Relaxed structures from a DFT study of the Σ17 (223)[1-10] symmetric tilt grain boundary in rock-salt HfN

They can include metastable forms and reference structures, such as a clean host or a free molecule. Learned potentials proposed many of the starting structures, and made any amorphous part.

One form of the boundary (44 Hf and 44 N atoms), relaxed in r2SCAN:
88
Lattice="3.1999 0 0 0 13.1935 0 0 0 25.0918" pbc="T T T"
N 1.6 5.864 0.314
Hf 0 12.396 0.359
N 0 3.105 0.866
Hf 1.6 9.701 0.956
N 1.6 0.338 1.411
Hf 0 6.973 1.442
Hf 1.6 4.251 1.972
N 0 10.869 2.012
Hf 0 1.556 2.414
N 1.6 8.109 2.463
N 0 5.354 2.961
Hf 1.6 11.922 3.358
N 1.6 2.692 3.56
Hf 0 9.225 3.74
N 0 0.1 3.895
Hf 1.6 6.479 4.15
Hf 0 3.879 4.94
Hf 1.6 1.102 5.113
N 1.6 8.551 5.222
N 0 5.826 5.573
N 1.6 12.423 5.971
N 0 1.955 6.321
Hf 0 7.699 6.43
Hf 1.6 10.475 6.603
Hf 0 13.076 7.394
N 1.6 6.697 7.648
Hf 1.6 2.628 7.803
N 0 9.289 7.983
Hf 0 5.326 8.185
N 1.6 11.951 8.582
N 0 1.513 9.08
Hf 1.6 8.153 9.129
N 1.6 4.272 9.531
Hf 0 10.848 9.571
Hf 1.6 0.376 10.101
N 0 6.935 10.133
Hf 0 3.104 10.588
N 1.6 9.702 10.677
Hf 1.6 5.8 11.184
N 0 12.46 11.229
N 1.6 1.972 11.763
Hf 0 8.563 11.811
N 0 4.624 12.327
Hf 1.6 11.227 12.278
Hf 0 0.797 12.905
N 1.6 7.33 12.86
N 0 10.088 13.412
Hf 1.6 3.492 13.501
Hf 0 6.221 13.988
N 1.6 12.856 13.957
Hf 1.6 8.943 14.518
N 0 2.324 14.558
N 1.6 5.084 15.009
Hf 0 11.638 14.96
N 0 7.839 15.507
Hf 1.6 1.271 15.904
N 1.6 10.501 16.106
Hf 0 3.969 16.286
N 0 13.093 16.441
Hf 1.6 6.714 16.695
Hf 0 9.315 17.486
Hf 1.6 12.092 17.659
N 1.6 4.642 17.768
N 0 7.368 18.119
N 1.6 0.771 18.516
N 0 11.239 18.867
Hf 0 5.495 18.976
Hf 1.6 2.718 19.149
Hf 0 0.118 19.94
N 1.6 6.497 20.194
Hf 1.6 10.565 20.349
N 0 3.904 20.529
Hf 0 7.868 20.731
N 1.6 1.243 21.128
N 0 11.681 21.626
Hf 1.6 5.041 21.675
Hf 0 2.346 22.117
N 1.6 8.921 22.077
Hf 1.6 12.817 22.647
N 0 6.259 22.678
Hf 0 10.089 23.134
N 1.6 3.491 23.223
Hf 1.6 7.394 23.73
N 0 0.733 23.775
N 1.6 11.221 24.308
Hf 0 4.63 24.357
Hf 1.6 1.967 24.824
N 0 8.569 24.872

One form of the boundary (44 Hf and 44 N atoms), relaxed in r2SCAN:
88
Lattice="3.1999 0 0 0 13.1935 0 0 0 25.4365" pbc="T T T"
Hf 2.4 9.765 0.175
N 2.4 0.392 0.554
Hf 0.8 6.996 0.603
Hf 2.4 4.21 1.023
N 0.8 10.943 1.214
Hf 0.8 1.537 1.606
N 2.4 8.217 1.693
N 0.8 5.382 2.122
Hf 2.4 12.017 2.384
N 2.4 2.611 2.752
Hf 0.8 9.357 2.845
Hf 2.4 6.605 3.176
N 0.8 0.002 3.403
Hf 0.8 3.845 3.754
N 2.4 10.495 4.059
N 0.8 7.749 4.379
Hf 2.4 1.161 4.488
N 2.4 4.995 4.684
N 0.8 2.282 5.331
Hf 0.8 11.619 5.538
Hf 2.4 8.856 5.602
Hf 0.8 6.037 5.748
N 0.8 9.668 6.848
N 2.4 7.109 6.891
Hf 0.8 2.743 7.328
N 0.8 12.092 7.703
Hf 2.4 5.301 8.169
Hf 0.8 7.971 8.288
Hf 2.4 10.711 8.286
N 2.4 1.583 8.443
Hf 0.8 0.276 9.212
N 0.8 4.144 9.172
N 2.4 6.944 9.623
N 0.8 9.7 9.835
Hf 2.4 3.032 10.128
N 2.4 12.394 10.409
Hf 0.8 5.782 10.669
Hf 2.4 8.566 11.019
N 0.8 1.862 11.158
Hf 0.8 11.242 11.493
N 2.4 4.595 11.767
N 0.8 7.399 12.191
Hf 2.4 0.748 12.252
N 2.4 10.14 12.631
Hf 0.8 3.429 12.894
Hf 2.4 6.198 13.321
N 0.8 12.802 13.273
Hf 0.8 8.984 13.741
N 2.4 2.25 13.932
Hf 2.4 11.657 14.325
N 0.8 4.977 14.411
N 2.4 7.812 14.841
Hf 0.8 1.177 15.102
N 0.8 10.583 15.47
Hf 2.4 3.836 15.563
Hf 0.8 6.589 15.895
N 2.4 13.191 16.121
Hf 2.4 9.349 16.472
N 0.8 2.699 16.778
N 2.4 5.444 17.097
Hf 0.8 12.032 17.207
N 0.8 8.199 17.402
N 2.4 10.912 18.049
Hf 2.4 1.574 18.256
Hf 0.8 4.337 18.32
Hf 2.4 7.157 18.466
N 2.4 3.526 19.566
N 0.8 6.084 19.61
Hf 2.4 10.45 20.046
N 2.4 1.101 20.421
Hf 0.8 7.892 20.888
Hf 0.8 2.483 21.004
Hf 2.4 5.222 21.006
N 0.8 11.611 21.161
N 2.4 9.05 21.89
Hf 2.4 12.917 21.93
N 0.8 6.249 22.341
N 2.4 3.494 22.553
Hf 0.8 10.162 22.847
N 0.8 0.799 23.127
Hf 2.4 7.412 23.387
Hf 0.8 4.628 23.738
N 2.4 11.331 23.876
Hf 2.4 1.952 24.211
N 0.8 8.599 24.485
N 2.4 5.794 24.909
Hf 0.8 12.446 24.971
N 0.8 3.054 25.349

One form of the boundary (44 Hf and 44 N atoms), relaxed in r2SCAN:
88
Lattice="3.1999 0 0 0 13.1935 0 0 0 25.2589" pbc="T T T"
N 1.6 5.792 0.417
Hf 0 12.423 0.379
N 0 3.107 0.907
Hf 1.6 9.694 1.046
N 1.6 0.364 1.427
Hf 0 6.973 1.476
Hf 1.6 4.237 2.07
N 0 10.857 2.105
Hf 0 1.526 2.456
N 1.6 8.107 2.553
N 0 5.342 3.067
Hf 1.6 11.816 3.493
N 1.6 2.668 3.622
N 0 0.044 3.921
Hf 0 9.166 3.886
Hf 1.6 6.523 4.111
Hf 0 3.877 5.046
Hf 1.6 1.032 5.137
N 1.6 8.445 5.354
N 1.6 12.339 6.027
N 0 1.749 6.363
Hf 0 7.523 6.556
Hf 1.6 10.372 6.639
N 0 4.081 7.137
Hf 0 13.012 7.458
N 1.6 6.597 7.748
Hf 1.6 2.679 7.754
N 0 9.21 8.022
Hf 0 5.378 8.687
N 1.6 11.943 8.666
N 0 1.561 9.16
Hf 1.6 8.163 9.235
N 1.6 4.195 9.728
Hf 0 10.847 9.662
Hf 1.6 0.389 10.179
N 0 6.986 10.315
Hf 0 3.1 10.821
N 1.6 9.71 10.795
N 0 12.452 11.32
Hf 1.6 5.829 11.425
N 1.6 1.937 11.924
Hf 0 8.552 11.915
Hf 1.6 11.245 12.386
N 0 4.619 12.503
Hf 0 0.77 13.009
N 1.6 7.402 13.046
N 0 10.086 13.536
Hf 1.6 3.5 13.675
Hf 0 6.22 14.105
N 1.6 12.829 14.057
N 0 2.336 14.735
Hf 1.6 8.957 14.7
Hf 0 11.667 15.085
N 1.6 5.086 15.183
N 0 7.851 15.697
Hf 1.6 1.378 16.123
N 1.6 10.526 16.252
Hf 0 4.028 16.515
N 0 13.15 16.55
Hf 1.6 6.67 16.74
Hf 0 9.317 17.675
Hf 1.6 12.162 17.766
N 1.6 4.748 17.984
N 1.6 0.854 18.656
N 0 11.445 18.993
Hf 0 5.671 19.185
Hf 1.6 2.821 19.268
N 0 9.112 19.766
Hf 0 0.182 20.088
N 1.6 6.596 20.378
Hf 1.6 10.514 20.383
N 0 3.983 20.652
N 1.6 1.251 21.296
Hf 0 7.816 21.316
N 0 11.633 21.79
Hf 1.6 5.03 21.865
Hf 0 2.346 22.291
N 1.6 8.999 22.358
Hf 1.6 12.804 22.808
N 0 6.208 22.944
N 1.6 3.483 23.424
Hf 0 10.094 23.451
N 0 0.741 23.95
Hf 1.6 7.365 24.054
Hf 0 4.642 24.544
N 1.6 11.256 24.553
Hf 1.6 1.949 25.016
N 0 8.575 25.133

One form of the boundary (98 Hf and 98 N atoms), relaxed in r2SCAN:
196
Lattice="6.3998 0 0 0 13.1935 0 0 0 28.3789" pbc="T T T"
N 2.4 3.644 0.337
N 5.599 3.656 0.326
Hf 0.784 10.255 0.279
Hf 4.013 10.27 0.302
Hf 2.393 7.515 0.798
Hf 5.601 7.521 0.809
N 0.796 0.942 0.933
N 4.001 0.923 0.934
Hf 0.801 4.773 1.408
Hf 3.995 4.836 1.381
N 2.42 11.421 1.435
N 5.575 11.432 1.445
N 0.801 8.687 1.926
N 3.994 8.704 1.908
Hf 2.429 2.114 2.038
Hf 5.57 2.103 2.04
N 2.396 5.979 2.485
N 5.602 5.973 2.484
Hf 0.799 12.522 2.553
Hf 4 12.661 2.68
Hf 2.401 9.876 3.023
Hf 5.598 9.874 3.026
N 0.798 3.215 3.123
N 4.002 3.303 3.052
N 2.347 0.498 3.627
N 5.648 0.493 3.64
Hf 0.801 7.105 3.606
Hf 3.998 7.153 3.558
N 0.797 11.039 4.111
N 4 11.067 4.128
Hf 2.467 4.434 4.176
Hf 5.53 4.435 4.174
N 5.598 8.246 4.548
N 2.4 8.245 4.55
Hf 0.798 1.65 4.691
N 3.999 5.651 5.204
N 0.799 5.586 5.316
Hf 5.599 12.148 5.548
Hf 0.801 9.405 5.576
Hf 3.998 9.404 5.583
Hf 2.398 12.146 5.551
N 2.225 2.942 5.719
N 5.773 2.944 5.717
Hf 4 1.922 6.348
Hf 2.442 6.792 6.418
Hf 5.557 6.792 6.42
Hf 0.799 3.977 6.732
N 0.799 11.12 6.935
N 4 11.092 6.961
N 2.476 0.534 7.432
N 5.523 0.535 7.426
N 3.999 3.106 8.048
Hf 2.398 9.901 8.096
Hf 5.602 9.898 8.095
N 2.357 5.948 8.378
N 5.643 5.949 8.377
Hf 0.799 12.704 8.356
Hf 4 12.579 8.461
Hf 2.399 2.074 9.052
Hf 5.6 2.075 9.056
Hf 4.004 4.83 9.229
N 0.8 8.798 9.162
N 4.001 8.809 9.175
Hf 0.8 4.856 9.63
N 2.38 11.496 9.613
N 5.62 11.495 9.614
Hf 2.394 7.565 10.002
Hf 5.607 7.564 10.012
N 3.998 0.974 10.15
N 0.802 0.944 10.152
N 2.45 3.696 10.607
N 5.549 3.702 10.6
Hf 0.803 10.338 10.754
Hf 3.997 10.321 10.769
N 4.001 6.399 11.119
N 0.801 6.466 11.17
Hf 2.39 13.025 11.266
Hf 5.61 13.026 11.268
Hf 0.796 2.549 11.776
Hf 4.004 2.579 11.761
N 2.4 9.123 11.779
N 5.602 9.129 11.779
Hf 5.605 5.236 12.229
Hf 2.4 5.253 12.226
N 0.801 11.879 12.386
N 4 11.886 12.381
Hf 0.8 7.96 12.836
N 2.412 1.376 12.875
N 5.589 1.376 12.88
Hf 4.002 7.995 12.863
N 0.809 4.122 13.394
N 3.997 4.119 13.391
Hf 2.403 10.707 13.471
Hf 5.597 10.708 13.46
N 2.402 6.8 13.895
N 5.601 6.823 13.922
Hf 0.797 0.235 13.999
Hf 4.004 0.224 14.011
Hf 2.387 2.924 14.491
Hf 5.616 2.939 14.468
N 0.801 9.537 14.515
N 4 9.55 14.526
Hf 0.799 5.672 14.998
Hf 4.007 5.678 14.987
N 2.399 12.27 15.124
N 5.604 12.251 15.122
N 0.824 1.761 15.635
N 3.98 1.773 15.624
Hf 2.405 8.358 15.57
Hf 5.599 8.421 15.598
N 2.405 4.49 16.098
N 5.598 4.506 16.115
Hf 0.83 11.091 16.23
Hf 3.97 11.079 16.228
Hf 5.601 0.671 16.743
N 0.798 7.221 16.673
N 4.004 7.215 16.674
Hf 2.4 0.532 16.869
Hf 0.802 3.319 17.215
Hf 3.999 3.318 17.213
N 2.398 9.891 17.241
N 5.601 9.979 17.312
Hf 2.402 6.04 17.747
Hf 5.599 6.088 17.796
N 0.752 12.701 17.83
N 4.053 12.696 17.816
N 2.4 2.127 18.318
N 5.603 2.155 18.301
Hf 0.87 8.758 18.363
Hf 3.933 8.759 18.366
N 0.802 4.948 18.738
N 4 4.948 18.74
Hf 5.602 11.543 18.88
N 2.401 7.543 19.394
N 5.601 7.607 19.506
Hf 0.801 1.046 19.738
Hf 4.002 1.048 19.741
Hf 2.402 3.79 19.772
Hf 5.599 3.789 19.765
N 0.627 10.25 19.906
N 4.175 10.251 19.909
Hf 2.4 11.272 20.537
Hf 0.843 6.401 20.609
Hf 3.957 6.402 20.607
Hf 5.6 9.217 20.921
N 5.601 2.074 21.124
N 2.399 2.101 21.15
N 0.877 12.659 21.616
N 3.923 12.66 21.621
N 2.401 10.088 22.238
Hf 0.797 3.295 22.284
Hf 4.002 3.292 22.285
Hf 5.6 0.49 22.546
N 0.757 7.245 22.567
N 4.043 7.246 22.567
Hf 2.4 0.614 22.65
Hf 0.8 11.119 23.246
Hf 4 11.12 23.242
N 2.398 4.384 23.365
N 5.6 4.395 23.351
Hf 2.396 8.364 23.419
N 0.78 1.699 23.803
N 4.02 1.697 23.803
Hf 5.6 8.337 23.819
Hf 0.793 5.63 24.201
Hf 4.006 5.628 24.192
N 2.401 12.22 24.339
N 5.598 12.25 24.341
N 0.851 9.491 24.79
N 3.949 9.498 24.797
Hf 5.597 2.856 24.944
Hf 2.403 2.873 24.958
N 2.399 6.795 25.308
N 5.599 6.727 25.359
Hf 0.79 0.168 25.457
Hf 4.01 0.169 25.455
N 0.798 4.065 25.968
N 4 4.07 25.969
Hf 2.396 10.615 25.95
Hf 5.604 10.644 25.965
Hf 3.999 7.941 26.415
Hf 0.794 7.958 26.419
N 2.4 1.308 26.571
N 5.599 1.315 26.576
Hf 5.599 5.233 27.026
Hf 2.397 5.198 27.053
N 0.811 11.818 27.069
N 3.988 11.818 27.065
Hf 0.803 2.486 27.65
N 2.403 9.074 27.581
N 5.591 9.072 27.584
Hf 3.997 2.487 27.66
N 0.799 6.37 28.111
N 3.998 6.393 28.085
Hf 2.395 12.97 28.2
Hf 5.603 12.958 28.189

The cleaved cell (44 Hf and 44 N atoms, net moment 1.3 μB), relaxed in r2SCAN:
88
Lattice="3.1999 0 0 0 13.1935 0 0 0 38.0918" pbc="T T F"
Hf 1.6 1.204 6.327
N 1.6 8.913 6.715
N 1.6 12.582 7.106
N 0 1.996 7.508
Hf 0 7.927 7.52
Hf 1.6 10.603 7.904
N 1.6 6.606 8.575
Hf 0 13.122 8.584
Hf 1.6 2.643 9.04
N 0 9.276 9.153
Hf 0 5.438 9.622
N 1.6 11.975 9.781
N 0 1.535 10.297
Hf 1.6 8.09 10.275
N 1.6 4.218 10.732
Hf 0 10.813 10.779
Hf 1.6 0.363 11.288
N 0 6.902 11.294
Hf 0 3.111 11.824
N 1.6 9.666 11.836
Hf 1.6 5.763 12.356
N 0 12.441 12.397
Hf 0 8.51 12.941
N 1.6 1.953 12.986
Hf 1.6 11.215 13.471
N 0 4.609 13.555
Hf 0 0.756 14.089
N 1.6 7.31 14.057
N 0 10.012 14.553
Hf 1.6 3.464 14.738
Hf 0 6.202 15.183
N 1.6 12.844 15.151
Hf 1.6 8.934 15.718
N 0 2.293 15.756
Hf 0 11.605 16.113
N 1.6 5.066 16.207
N 0 7.823 16.687
Hf 1.6 1.25 17.093
N 1.6 10.479 17.29
Hf 0 3.948 17.487
N 0 13.06 17.614
Hf 1.6 6.693 17.881
Hf 0 9.291 18.666
Hf 1.6 12.068 18.824
N 1.6 4.619 18.96
N 0 7.342 19.309
N 1.6 0.745 19.698
N 0 11.224 20.033
Hf 0 5.466 20.168
Hf 1.6 2.689 20.328
Hf 0 0.095 21.124
N 1.6 6.464 21.382
Hf 1.6 10.545 21.507
N 0 3.876 21.712
Hf 0 7.853 21.872
N 1.6 1.228 22.311
N 0 11.669 22.789
Hf 1.6 5.013 22.876
N 1.6 8.898 23.231
Hf 0 2.326 23.286
Hf 1.6 12.803 23.829
N 0 6.224 23.859
Hf 0 10.084 24.278
N 1.6 3.426 24.425
Hf 1.6 7.354 24.89
N 0 0.729 24.977
N 1.6 11.226 25.447
Hf 0 4.598 25.542
N 0 8.537 25.989
Hf 1.6 1.937 26.076
N 1.6 5.868 26.555
Hf 0 12.346 26.628
Hf 1.6 9.691 27.118
N 0 3.015 27.213
N 1.6 0.343 27.731
Hf 0 6.989 27.742
Hf 1.6 4.259 28.126
N 0 10.833 28.211
N 1.6 8.139 28.748
Hf 0 1.568 28.992
N 0 5.389 29.188
Hf 1.6 12.104 29.477
Hf 0 9.294 29.785
N 1.6 2.801 29.872
N 0 13.118 30.203
Hf 1.6 6.61 30.675
Hf 0 4.083 30.873
N 0 5.89 31.765

The cleaved cell (44 Hf and 44 N atoms, net moment 0.5 μB), relaxed in r2SCAN:
88
Lattice="3.1999 0 0 0 13.1935 0 0 0 38.0918" pbc="T T F"
N 1.6 8.872 6.246
N 1.6 12.504 6.753
Hf 0 7.905 7.037
Hf 1.6 10.57 7.443
Hf 0 13.135 7.861
N 1.6 6.584 8.129
N 0 9.272 8.684
Hf 1.6 2.706 8.763
Hf 0 5.448 9.136
N 1.6 11.971 9.351
N 0 1.5 9.751
Hf 1.6 8.105 9.81
N 1.6 4.245 10.31
Hf 0 10.828 10.283
Hf 1.6 0.39 10.797
N 0 6.903 10.843
Hf 0 3.076 11.4
N 1.6 9.689 11.37
Hf 1.6 5.752 11.91
N 0 12.414 11.939
Hf 0 8.513 12.488
N 1.6 1.944 12.564
Hf 1.6 11.204 13.005
N 0 4.613 13.107
Hf 0 0.753 13.634
N 1.6 7.311 13.599
N 0 10.027 14.098
Hf 1.6 3.465 14.281
Hf 0 6.212 14.735
N 1.6 12.824 14.673
N 0 2.294 15.31
Hf 1.6 8.94 15.259
Hf 0 11.607 15.664
N 1.6 5.073 15.752
N 0 7.83 16.238
Hf 1.6 1.27 16.669
N 1.6 10.479 16.842
Hf 0 3.959 17.041
N 0 13.069 17.156
Hf 1.6 6.701 17.431
Hf 0 9.302 18.221
Hf 1.6 12.076 18.369
N 1.6 4.637 18.514
N 0 7.356 18.858
N 1.6 0.759 19.234
N 0 11.233 19.578
Hf 0 5.48 19.723
Hf 1.6 2.705 19.871
Hf 0 0.104 20.661
N 1.6 6.473 20.936
Hf 1.6 10.556 21.051
N 0 3.882 21.25
Hf 0 7.867 21.423
N 1.6 1.234 21.854
N 0 11.67 22.34
Hf 1.6 5.01 22.427
Hf 0 2.343 22.833
N 1.6 8.891 22.782
N 0 6.228 23.418
Hf 1.6 12.809 23.357
Hf 0 10.062 23.811
N 1.6 3.43 23.994
N 0 0.714 24.493
Hf 1.6 7.35 24.458
N 1.6 11.21 24.984
Hf 0 4.607 25.087
N 0 8.541 25.527
Hf 1.6 1.916 25.604
N 1.6 5.817 26.153
Hf 0 12.349 26.181
N 0 3.092 26.721
Hf 1.6 9.672 26.692
N 1.6 0.306 27.249
Hf 0 6.986 27.295
Hf 1.6 4.231 27.808
N 0 10.842 27.782
Hf 0 1.508 28.282
N 1.6 8.097 28.341
N 0 5.374 28.741
Hf 1.6 12.045 28.956
Hf 0 9.303 29.329
N 1.6 2.675 29.408
N 0 13.181 29.962
Hf 1.6 6.538 30.231
Hf 0 3.974 30.649
Hf 1.6 1.308 31.054
N 0 5.907 31.339
N 0 2.275 31.845
